Relaxed crystal structures

Hg2CdTe3 (Cc), relaxed in r2SCAN+rVV10:
{"group": "Cc", "cell": {"a": 7.987, "b": 13.836, "c": 7.992, "beta": 109.48}, "sites": [["Hg", "4a", 0, 0.0832, 0], ["Hg", "4a", 0.0005, 0.25, 0.5005], ["Cd", "4a", -0.0003, 0.4166, 0.9997], ["Te", "4a", 0.3745, 0.4165, 0.1249], ["Te", "4a", 0.3755, 0.0829, 0.1256], ["Te", "4a", 0.3757, 0.2498, 0.6253]]}
